Relaxed structures from a DFT study of OH adsorbed on Ir(111) precovered with 1.9 (MeCp) per nm²

They can include metastable forms and reference structures, such as a clean host or a free molecule. Learned potentials proposed many of the starting structures, and made any amorphous part.

A slab (C18H22Ir150O), relaxed in rev-vdW-DF2 with the first 100 atoms held:
191
Lattice="13.643 0 0 -6.8215 11.8152 0 0 0 27.5" pbc="T T F"
Ir 1.364 0.788 6
Ir 4.093 0.788 6
Ir 6.821 0.788 6
Ir 9.55 0.788 6
Ir 12.279 0.788 6
Ir 0 3.151 6
Ir 2.729 3.151 6
Ir 5.457 3.151 6
Ir 8.186 3.151 6
Ir 10.914 3.151 6
Ir -1.364 5.514 6
Ir 1.364 5.514 6
Ir 4.093 5.514 6
Ir 6.822 5.514 6
Ir 9.55 5.514 6
Ir -2.729 7.877 6
Ir 0 7.877 6
Ir 2.729 7.877 6
Ir 5.457 7.877 6
Ir 8.186 7.877 6
Ir -4.093 10.24 6
Ir -1.364 10.24 6
Ir 1.364 10.24 6
Ir 4.093 10.24 6
Ir 6.822 10.24 6
Ir 0 0 8.228
Ir 2.729 0 8.228
Ir 5.457 0 8.228
Ir 8.186 0 8.228
Ir 10.914 0 8.228
Ir -1.364 2.363 8.228
Ir 1.364 2.363 8.228
Ir 4.093 2.363 8.228
Ir 6.822 2.363 8.228
Ir 9.55 2.363 8.228
Ir -2.729 4.726 8.228
Ir 0 4.726 8.228
Ir 2.729 4.726 8.228
Ir 5.457 4.726 8.228
Ir 8.186 4.726 8.228
Ir -4.093 7.089 8.228
Ir -1.364 7.089 8.228
Ir 1.364 7.089 8.228
Ir 4.093 7.089 8.228
Ir 6.821 7.089 8.228
Ir -5.457 9.452 8.228
Ir -2.729 9.452 8.228
Ir 0 9.452 8.228
Ir 2.729 9.452 8.228
Ir 5.457 9.452 8.228
Ir 0 1.575 10.456
Ir 2.729 1.575 10.456
Ir 5.457 1.575 10.456
Ir 8.186 1.575 10.456
Ir 10.914 1.575 10.456
Ir -1.364 3.938 10.456
Ir 1.364 3.938 10.456
Ir 4.093 3.938 10.456
Ir 6.822 3.938 10.456
Ir 9.55 3.938 10.456
Ir -2.729 6.301 10.456
Ir 0 6.301 10.456
Ir 2.729 6.301 10.456
Ir 5.457 6.301 10.456
Ir 8.186 6.301 10.456
Ir -4.093 8.665 10.456
Ir -1.364 8.665 10.456
Ir 1.364 8.665 10.456
Ir 4.093 8.665 10.456
Ir 6.821 8.665 10.456
Ir -5.457 11.027 10.456
Ir -2.729 11.027 10.456
Ir 0 11.027 10.456
Ir 2.729 11.027 10.456
Ir 5.457 11.027 10.456
Ir 1.364 0.788 12.684
Ir 4.093 0.788 12.684
Ir 6.821 0.788 12.684
Ir 9.55 0.788 12.684
Ir 12.279 0.788 12.684
Ir 0 3.151 12.684
Ir 2.729 3.151 12.684
Ir 5.457 3.151 12.684
Ir 8.186 3.151 12.684
Ir 10.914 3.151 12.684
Ir -1.364 5.514 12.684
Ir 1.364 5.514 12.684
Ir 4.093 5.514 12.684
Ir 6.822 5.514 12.684
Ir 9.55 5.514 12.684
Ir -2.729 7.877 12.684
Ir 0 7.877 12.684
Ir 2.729 7.877 12.684
Ir 5.457 7.877 12.684
Ir 8.186 7.877 12.684
Ir -4.093 10.24 12.684
Ir -1.364 10.24 12.684
Ir 1.364 10.24 12.684
Ir 4.093 10.24 12.684
Ir 6.822 10.24 12.684
Ir 10.892 0 14.943
Ir 13.636 0.007 14.903
Ir 1.351 2.357 14.903
Ir 4.085 2.364 14.889
Ir 6.817 2.362 14.885
Ir 9.565 2.354 14.901
Ir 12.276 2.365 14.907
Ir -2.716 4.722 14.91
Ir -0.015 4.721 14.912
Ir 2.719 4.741 14.911
Ir 5.449 4.74 14.896
Ir 8.186 4.729 14.891
Ir -4.097 7.108 14.912
Ir -1.366 7.096 14.9
Ir 1.38 7.084 14.905
Ir 4.085 7.094 14.911
Ir 6.813 7.093 14.895
Ir -5.448 9.444 14.909
Ir -0.006 9.448 14.903
Ir -2.735 9.454 14.91
Ir 2.741 9.461 14.946
Ir 5.441 9.452 14.915
Ir -4.085 11.805 14.902
Ir -1.384 11.812 14.902
Ir 1.372 11.811 14.912
Ir 9.507 3.955 17.042
Ir 1.324 8.666 17.048
Ir -5.481 11.044 17.044
Ir 0.001 11.049 17.044
Ir 2.734 1.591 17.063
Ir 5.455 1.603 17.078
Ir 8.15 1.599 17.057
Ir 1.378 3.937 17.058
Ir 4.09 3.899 17.053
Ir 6.823 3.933 17.072
Ir -2.732 6.291 17.052
Ir -0.013 6.311 17.066
Ir 5.484 6.281 17.14
Ir 8.175 6.285 17.067
Ir 6.83 8.671 17.051
Ir 5.476 11.009 17.058
Ir 0.026 1.563 17.163
Ir 10.901 1.587 17.228
Ir -1.345 8.651 17.155
Ir 2.707 11.042 17.167
Ir -1.359 3.974 17.272
Ir 2.716 6.273 17.26
Ir -4.118 8.644 17.276
Ir 4.107 8.666 17.262
Ir -2.722 11.059 17.266
C 11.76 1.292 19.239
C -0.491 1.853 19.214
C 3.64 5.956 19.25
C 5.025 6.535 19.206
C -1.84 8.934 19.211
O 2.57 11.143 19.192
C 10.797 2.356 19.286
C -0.698 3.343 19.264
C -2.104 3.646 19.305
C 2.663 7.008 19.312
C 4.794 8.019 19.262
C 3.389 8.306 19.312
C -3.238 8.38 19.26
C -4.198 9.452 19.308
C -2.042 10.423 19.255
C -3.444 10.737 19.306
H 1.752 11.645 19.373
H 11.539 0.291 19.616
H 3.474 4.949 19.638
H 9.797 2.257 19.709
H 0.073 3.994 19.682
H -3.425 7.387 19.678
H 5.559 8.685 19.669
H 2.958 9.232 19.701
H -1.267 11.074 19.666
H -2.53 4.546 19.751
H 1.676 6.905 19.762
H -5.189 9.37 19.757
H -3.851 11.644 19.752
H 6.152 4.878 20.035
H 7.025 6.424 20.032
H 0.574 0.186 20.09
H 1.487 1.719 20.087
H -0.738 7.277 20.064
H 0.139 8.831 20.084
C 0.488 1.276 20.217
C 6.036 5.963 20.18
C -0.851 8.363 20.207
H 5.713 6.147 21.222
H -1.195 8.546 21.243
H 0.146 1.479 21.25

A slab (C18H22Ir150O), relaxed in rev-vdW-DF2 with the first 100 atoms held:
191
Lattice="13.643 0 0 -6.8215 11.8152 0 0 0 27.5" pbc="T T F"
Ir 1.364 0.788 6
Ir 4.093 0.788 6
Ir 6.821 0.788 6
Ir 9.55 0.788 6
Ir 12.279 0.788 6
Ir 0 3.151 6
Ir 2.729 3.151 6
Ir 5.457 3.151 6
Ir 8.186 3.151 6
Ir 10.914 3.151 6
Ir -1.364 5.514 6
Ir 1.364 5.514 6
Ir 4.093 5.514 6
Ir 6.822 5.514 6
Ir 9.55 5.514 6
Ir -2.729 7.877 6
Ir 0 7.877 6
Ir 2.729 7.877 6
Ir 5.457 7.877 6
Ir 8.186 7.877 6
Ir -4.093 10.24 6
Ir -1.364 10.24 6
Ir 1.364 10.24 6
Ir 4.093 10.24 6
Ir 6.822 10.24 6
Ir 0 0 8.228
Ir 2.729 0 8.228
Ir 5.457 0 8.228
Ir 8.186 0 8.228
Ir 10.914 0 8.228
Ir -1.364 2.363 8.228
Ir 1.364 2.363 8.228
Ir 4.093 2.363 8.228
Ir 6.822 2.363 8.228
Ir 9.55 2.363 8.228
Ir -2.729 4.726 8.228
Ir 0 4.726 8.228
Ir 2.729 4.726 8.228
Ir 5.457 4.726 8.228
Ir 8.186 4.726 8.228
Ir -4.093 7.089 8.228
Ir -1.364 7.089 8.228
Ir 1.364 7.089 8.228
Ir 4.093 7.089 8.228
Ir 6.821 7.089 8.228
Ir -5.457 9.452 8.228
Ir -2.729 9.452 8.228
Ir 0 9.452 8.228
Ir 2.729 9.452 8.228
Ir 5.457 9.452 8.228
Ir 0 1.575 10.456
Ir 2.729 1.575 10.456
Ir 5.457 1.575 10.456
Ir 8.186 1.575 10.456
Ir 10.914 1.575 10.456
Ir -1.364 3.938 10.456
Ir 1.364 3.938 10.456
Ir 4.093 3.938 10.456
Ir 6.822 3.938 10.456
Ir 9.55 3.938 10.456
Ir -2.729 6.301 10.456
Ir 0 6.301 10.456
Ir 2.729 6.301 10.456
Ir 5.457 6.301 10.456
Ir 8.186 6.301 10.456
Ir -4.093 8.665 10.456
Ir -1.364 8.665 10.456
Ir 1.364 8.665 10.456
Ir 4.093 8.665 10.456
Ir 6.821 8.665 10.456
Ir -5.457 11.027 10.456
Ir -2.729 11.027 10.456
Ir 0 11.027 10.456
Ir 2.729 11.027 10.456
Ir 5.457 11.027 10.456
Ir 1.364 0.788 12.684
Ir 4.093 0.788 12.684
Ir 6.821 0.788 12.684
Ir 9.55 0.788 12.684
Ir 12.279 0.788 12.684
Ir 0 3.151 12.684
Ir 2.729 3.151 12.684
Ir 5.457 3.151 12.684
Ir 8.186 3.151 12.684
Ir 10.914 3.151 12.684
Ir -1.364 5.514 12.684
Ir 1.364 5.514 12.684
Ir 4.093 5.514 12.684
Ir 6.822 5.514 12.684
Ir 9.55 5.514 12.684
Ir -2.729 7.877 12.684
Ir 0 7.877 12.684
Ir 2.729 7.877 12.684
Ir 5.457 7.877 12.684
Ir 8.186 7.877 12.684
Ir -4.093 10.24 12.684
Ir -1.364 10.24 12.684
Ir 1.364 10.24 12.684
Ir 4.093 10.24 12.684
Ir 6.822 10.24 12.684
Ir 0 0.005 14.883
Ir 5.451 0.001 14.912
Ir -1.375 2.38 14.89
Ir 1.373 2.369 14.884
Ir 4.106 2.354 14.908
Ir 6.808 2.354 14.911
Ir 9.543 2.373 14.91
Ir -0.008 4.731 14.895
Ir 2.726 4.747 14.912
Ir 5.454 4.726 14.9
Ir 8.201 4.71 14.905
Ir 10.909 4.73 14.911
Ir -4.077 7.077 14.908
Ir -1.379 7.09 14.915
Ir 1.374 7.083 14.908
Ir 4.088 7.088 14.91
Ir 6.814 7.077 14.889
Ir 2.741 9.442 14.903
Ir -5.456 9.453 14.895
Ir -2.733 9.461 14.906
Ir -0.001 9.46 14.904
Ir 5.444 9.451 14.911
Ir 1.359 11.809 14.905
Ir 4.115 11.8 14.932
Ir -4.096 11.792 14.952
Ir 0.006 1.637 17.046
Ir 2.689 1.604 17.049
Ir 8.161 6.308 17.041
Ir 6.851 8.622 17.022
Ir 1.342 8.681 17.044
Ir 8.199 1.578 17.059
Ir 10.909 1.554 17.055
Ir 1.356 3.936 17.07
Ir 4.088 3.925 17.054
Ir 6.81 3.94 17.065
Ir 0.007 6.314 17.05
Ir -4.114 8.668 17.068
Ir -1.364 8.656 17.058
Ir -5.499 11.038 17.114
Ir 2.731 11.039 17.068
Ir 5.462 11.072 17.131
Ir -1.343 3.934 17.153
Ir 5.48 6.279 17.153
Ir 4.101 8.684 17.249
Ir 0.027 11.013 17.169
Ir 5.457 1.602 17.272
Ir 9.536 3.916 17.278
Ir -2.73 6.331 17.279
Ir 2.706 6.289 17.283
Ir -2.76 11.008 17.271
O 6.788 10.924 18.859
H 13.613 0.017 19.23
C -1.814 4.222 19.214
C 4.991 6.58 19.208
C 4.803 8.071 19.242
C -0.476 11.312 19.22
C 6.119 0.984 19.263
C 4.71 1.271 19.308
C 10.442 3.643 19.263
C 9.462 4.694 19.314
C -2.044 5.709 19.262
C -3.453 5.995 19.313
C 3.589 6.035 19.265
C 2.639 7.114 19.313
C 3.403 8.393 19.301
C -1.863 10.736 19.263
C -2.842 11.788 19.308
H 5.587 8.73 19.624
H 6.883 1.645 19.68
H 4.277 2.17 19.749
H 10.277 2.642 19.669
H 3.398 5.045 19.688
H -1.279 6.371 19.675
H 3.005 9.307 19.739
H -2.034 9.738 19.672
H -3.834 11.687 19.75
H 8.476 4.591 19.767
H -3.885 6.893 19.758
H 1.647 7.042 19.763
H -0.701 2.578 20.08
H 0.182 4.118 20.054
H 6.081 4.918 20.069
H 6.967 6.467 20.08
H 0.613 9.665 20.103
H 1.508 11.207 20.084
C -0.81 3.666 20.205
C 5.976 6.006 20.207
C 0.513 10.755 20.223
H -1.139 3.869 21.242
H 5.633 6.197 21.242
H 0.175 10.962 21.256

A slab (C18H22Ir150O), relaxed in rev-vdW-DF2 with the first 100 atoms held:
191
Lattice="13.643 0 0 -6.8215 11.8152 0 0 0 27.5" pbc="T T F"
Ir 1.364 0.788 6
Ir 4.093 0.788 6
Ir 6.821 0.788 6
Ir 9.55 0.788 6
Ir 12.279 0.788 6
Ir 0 3.151 6
Ir 2.729 3.151 6
Ir 5.457 3.151 6
Ir 8.186 3.151 6
Ir 10.914 3.151 6
Ir -1.364 5.514 6
Ir 1.364 5.514 6
Ir 4.093 5.514 6
Ir 6.822 5.514 6
Ir 9.55 5.514 6
Ir -2.729 7.877 6
Ir 0 7.877 6
Ir 2.729 7.877 6
Ir 5.457 7.877 6
Ir 8.186 7.877 6
Ir -4.093 10.24 6
Ir -1.364 10.24 6
Ir 1.364 10.24 6
Ir 4.093 10.24 6
Ir 6.822 10.24 6
Ir 0 0 8.228
Ir 2.729 0 8.228
Ir 5.457 0 8.228
Ir 8.186 0 8.228
Ir 10.914 0 8.228
Ir -1.364 2.363 8.228
Ir 1.364 2.363 8.228
Ir 4.093 2.363 8.228
Ir 6.822 2.363 8.228
Ir 9.55 2.363 8.228
Ir -2.729 4.726 8.228
Ir 0 4.726 8.228
Ir 2.729 4.726 8.228
Ir 5.457 4.726 8.228
Ir 8.186 4.726 8.228
Ir -4.093 7.089 8.228
Ir -1.364 7.089 8.228
Ir 1.364 7.089 8.228
Ir 4.093 7.089 8.228
Ir 6.821 7.089 8.228
Ir -5.457 9.452 8.228
Ir -2.729 9.452 8.228
Ir 0 9.452 8.228
Ir 2.729 9.452 8.228
Ir 5.457 9.452 8.228
Ir 0 1.575 10.456
Ir 2.729 1.575 10.456
Ir 5.457 1.575 10.456
Ir 8.186 1.575 10.456
Ir 10.914 1.575 10.456
Ir -1.364 3.938 10.456
Ir 1.364 3.938 10.456
Ir 4.093 3.938 10.456
Ir 6.822 3.938 10.456
Ir 9.55 3.938 10.456
Ir -2.729 6.301 10.456
Ir 0 6.301 10.456
Ir 2.729 6.301 10.456
Ir 5.457 6.301 10.456
Ir 8.186 6.301 10.456
Ir -4.093 8.665 10.456
Ir -1.364 8.665 10.456
Ir 1.364 8.665 10.456
Ir 4.093 8.665 10.456
Ir 6.821 8.665 10.456
Ir -5.457 11.027 10.456
Ir -2.729 11.027 10.456
Ir 0 11.027 10.456
Ir 2.729 11.027 10.456
Ir 5.457 11.027 10.456
Ir 1.364 0.788 12.684
Ir 4.093 0.788 12.684
Ir 6.821 0.788 12.684
Ir 9.55 0.788 12.684
Ir 12.279 0.788 12.684
Ir 0 3.151 12.684
Ir 2.729 3.151 12.684
Ir 5.457 3.151 12.684
Ir 8.186 3.151 12.684
Ir 10.914 3.151 12.684
Ir -1.364 5.514 12.684
Ir 1.364 5.514 12.684
Ir 4.093 5.514 12.684
Ir 6.822 5.514 12.684
Ir 9.55 5.514 12.684
Ir -2.729 7.877 12.684
Ir 0 7.877 12.684
Ir 2.729 7.877 12.684
Ir 5.457 7.877 12.684
Ir 8.186 7.877 12.684
Ir -4.093 10.24 12.684
Ir -1.364 10.24 12.684
Ir 1.364 10.24 12.684
Ir 4.093 10.24 12.684
Ir 6.822 10.24 12.684
Ir 10.896 -0.001 14.944
Ir 13.637 0.008 14.903
Ir 1.351 2.357 14.901
Ir 4.086 2.365 14.889
Ir 6.817 2.362 14.884
Ir 9.564 2.351 14.899
Ir 12.277 2.363 14.907
Ir -2.717 4.722 14.91
Ir -0.014 4.72 14.912
Ir 2.72 4.742 14.913
Ir 5.449 4.74 14.897
Ir 8.186 4.73 14.892
Ir -4.093 7.107 14.904
Ir -1.365 7.101 14.903
Ir 1.378 7.085 14.902
Ir 4.085 7.094 14.911
Ir 6.813 7.094 14.895
Ir -5.449 9.439 14.918
Ir -2.729 9.449 14.912
Ir -0.008 9.438 14.915
Ir 2.742 9.462 14.947
Ir 5.443 9.453 14.915
Ir -4.093 11.807 14.898
Ir -1.374 11.81 14.892
Ir 1.372 11.811 14.909
Ir 9.507 3.958 17.04
Ir -2.735 6.288 17.042
Ir 1.334 8.66 17.049
Ir 0.003 11.051 17.043
Ir 2.735 1.576 17.066
Ir 5.454 1.592 17.077
Ir 8.147 1.596 17.057
Ir 1.379 3.936 17.058
Ir 4.091 3.895 17.052
Ir 6.825 3.931 17.069
Ir 0 6.301 17.06
Ir 5.484 6.277 17.143
Ir 8.173 6.286 17.063
Ir 6.833 8.672 17.058
Ir -5.475 11.045 17.053
Ir 5.477 11.011 17.06
Ir 0.028 1.562 17.168
Ir 10.901 1.586 17.226
Ir 2.713 11.043 17.164
Ir -2.724 11.062 17.154
Ir -1.357 3.971 17.268
Ir 2.719 6.27 17.264
Ir -4.123 8.663 17.279
Ir -1.341 8.662 17.267
Ir 4.11 8.665 17.262
C 11.751 1.296 19.239
C -0.501 1.859 19.218
C 5.014 6.528 19.209
C -2.699 10.486 19.215
O 2.561 11.147 19.188
C 10.786 2.359 19.282
C -0.709 3.348 19.264
C 11.528 3.65 19.3
C 3.622 5.96 19.253
C 2.655 7.023 19.313
C 4.796 8.014 19.263
C -3.468 8.197 19.312
C -1.978 8.184 19.305
C 3.394 8.313 19.312
C -1.524 9.547 19.256
C -3.893 9.571 19.266
H 1.757 11.672 19.364
H 11.532 0.295 19.618
H 3.449 4.956 19.647
H 9.786 2.261 19.703
H 0.061 3.999 19.684
H -2.544 4.55 19.743
H -1.411 7.362 19.746
H 5.568 8.674 19.666
H 2.97 9.243 19.7
H -4.841 9.921 19.681
H -0.568 9.879 19.668
H 1.665 6.93 19.761
H -4.046 7.388 19.76
H 6.129 4.863 20.038
H 7.008 6.406 20.043
H 0.595 0.205 20.088
H 5.064 0.423 20.069
H 3.291 0.478 20.08
H 1.463 1.76 20.119
C 0.474 1.29 20.228
C 6.017 5.947 20.185
C -2.664 11.63 20.209
H 5.69 6.131 21.227
H -2.67 11.24 21.245
H 0.111 1.471 21.258

A slab (C18H22Ir150O), relaxed in rev-vdW-DF2 with the first 100 atoms held:
191
Lattice="13.643 0 0 -6.8215 11.8152 0 0 0 27.5" pbc="T T F"
Ir 1.364 0.788 6
Ir 4.093 0.788 6
Ir 6.821 0.788 6
Ir 9.55 0.788 6
Ir 12.279 0.788 6
Ir 0 3.151 6
Ir 2.729 3.151 6
Ir 5.457 3.151 6
Ir 8.186 3.151 6
Ir 10.914 3.151 6
Ir -1.364 5.514 6
Ir 1.364 5.514 6
Ir 4.093 5.514 6
Ir 6.822 5.514 6
Ir 9.55 5.514 6
Ir -2.729 7.877 6
Ir 0 7.877 6
Ir 2.729 7.877 6
Ir 5.457 7.877 6
Ir 8.186 7.877 6
Ir -4.093 10.24 6
Ir -1.364 10.24 6
Ir 1.364 10.24 6
Ir 4.093 10.24 6
Ir 6.822 10.24 6
Ir 0 0 8.228
Ir 2.729 0 8.228
Ir 5.457 0 8.228
Ir 8.186 0 8.228
Ir 10.914 0 8.228
Ir -1.364 2.363 8.228
Ir 1.364 2.363 8.228
Ir 4.093 2.363 8.228
Ir 6.822 2.363 8.228
Ir 9.55 2.363 8.228
Ir -2.729 4.726 8.228
Ir 0 4.726 8.228
Ir 2.729 4.726 8.228
Ir 5.457 4.726 8.228
Ir 8.186 4.726 8.228
Ir -4.093 7.089 8.228
Ir -1.364 7.089 8.228
Ir 1.364 7.089 8.228
Ir 4.093 7.089 8.228
Ir 6.821 7.089 8.228
Ir -5.457 9.452 8.228
Ir -2.729 9.452 8.228
Ir 0 9.452 8.228
Ir 2.729 9.452 8.228
Ir 5.457 9.452 8.228
Ir 0 1.575 10.456
Ir 2.729 1.575 10.456
Ir 5.457 1.575 10.456
Ir 8.186 1.575 10.456
Ir 10.914 1.575 10.456
Ir -1.364 3.938 10.456
Ir 1.364 3.938 10.456
Ir 4.093 3.938 10.456
Ir 6.822 3.938 10.456
Ir 9.55 3.938 10.456
Ir -2.729 6.301 10.456
Ir 0 6.301 10.456
Ir 2.729 6.301 10.456
Ir 5.457 6.301 10.456
Ir 8.186 6.301 10.456
Ir -4.093 8.665 10.456
Ir -1.364 8.665 10.456
Ir 1.364 8.665 10.456
Ir 4.093 8.665 10.456
Ir 6.821 8.665 10.456
Ir -5.457 11.027 10.456
Ir -2.729 11.027 10.456
Ir 0 11.027 10.456
Ir 2.729 11.027 10.456
Ir 5.457 11.027 10.456
Ir 1.364 0.788 12.684
Ir 4.093 0.788 12.684
Ir 6.821 0.788 12.684
Ir 9.55 0.788 12.684
Ir 12.279 0.788 12.684
Ir 0 3.151 12.684
Ir 2.729 3.151 12.684
Ir 5.457 3.151 12.684
Ir 8.186 3.151 12.684
Ir 10.914 3.151 12.684
Ir -1.364 5.514 12.684
Ir 1.364 5.514 12.684
Ir 4.093 5.514 12.684
Ir 6.822 5.514 12.684
Ir 9.55 5.514 12.684
Ir -2.729 7.877 12.684
Ir 0 7.877 12.684
Ir 2.729 7.877 12.684
Ir 5.457 7.877 12.684
Ir 8.186 7.877 12.684
Ir -4.093 10.24 12.684
Ir -1.364 10.24 12.684
Ir 1.364 10.24 12.684
Ir 4.093 10.24 12.684
Ir 6.822 10.24 12.684
Ir -0.006 0.008 14.902
Ir 10.892 0.001 14.941
Ir 1.352 2.359 14.904
Ir 4.086 2.364 14.89
Ir 6.818 2.362 14.888
Ir 9.564 2.353 14.902
Ir 12.276 2.364 14.908
Ir -2.716 4.72 14.909
Ir -0.015 4.72 14.911
Ir 2.725 4.745 14.909
Ir 8.186 4.729 14.891
Ir 5.45 4.752 14.905
Ir -4.097 7.107 14.916
Ir -1.368 7.096 14.901
Ir 1.374 7.079 14.908
Ir 4.087 7.087 14.907
Ir 6.81 7.083 14.905
Ir -5.447 9.444 14.907
Ir -0.007 9.449 14.902
Ir 5.454 9.45 14.898
Ir -2.734 9.452 14.912
Ir 2.731 9.464 14.933
Ir -4.085 11.804 14.902
Ir -1.383 11.81 14.901
Ir 1.373 11.809 14.913
Ir 4.087 3.903 17.046
Ir 9.51 3.951 17.043
Ir 1.323 8.661 17.047
Ir 6.832 8.669 17.049
Ir -5.482 11.04 17.043
Ir 0.006 11.048 17.047
Ir 2.736 1.593 17.063
Ir 5.456 1.601 17.075
Ir 8.152 1.591 17.064
Ir 1.378 3.939 17.057
Ir 6.834 3.927 17.065
Ir -2.733 6.289 17.054
Ir -0.013 6.307 17.07
Ir 8.18 6.277 17.072
Ir 4.108 8.668 17.115
Ir 5.48 11 17.052
Ir 0.027 1.561 17.16
Ir 10.9 1.577 17.232
Ir -1.346 8.652 17.156
Ir 2.714 11.019 17.17
Ir -1.36 3.967 17.273
Ir 2.71 6.291 17.271
Ir 5.482 6.283 17.302
Ir -4.111 8.644 17.277
Ir -2.721 11.06 17.265
C 11.76 1.282 19.239
C -0.491 1.846 19.213
C 4.079 8.157 19.174
C -1.837 8.94 19.214
O 2.65 10.95 19.192
C 10.795 2.344 19.288
C -0.702 3.335 19.264
C 11.536 3.636 19.306
C 3.351 5.881 19.322
C 2.9 7.244 19.259
C 5.263 7.258 19.285
C -3.236 8.384 19.262
C -4.196 9.457 19.309
C -2.041 10.429 19.255
C -3.442 10.742 19.305
C 4.85 5.88 19.374
H 1.839 11.432 19.441
H 11.545 0.279 19.614
H 1.942 7.588 19.65
H 9.796 2.245 19.713
H 0.068 3.988 19.684
H -3.422 7.392 19.681
H 6.215 7.612 19.686
H -1.266 11.082 19.664
H -3.851 11.649 19.749
H -2.535 4.535 19.751
H 2.784 5.067 19.778
H 4.044 9.086 19.755
H -5.188 9.378 19.755
H 5.299 3.82 19.878
H 0.577 0.18 20.085
H 1.488 1.715 20.084
H 6.665 4.942 20.075
H -0.704 7.293 20.055
H 0.13 8.868 20.109
C 0.489 1.27 20.215
C 5.576 4.84 20.183
C -0.847 8.373 20.213
H 0.147 1.47 21.248
H -1.208 8.533 21.247
H 5.315 4.965 21.25
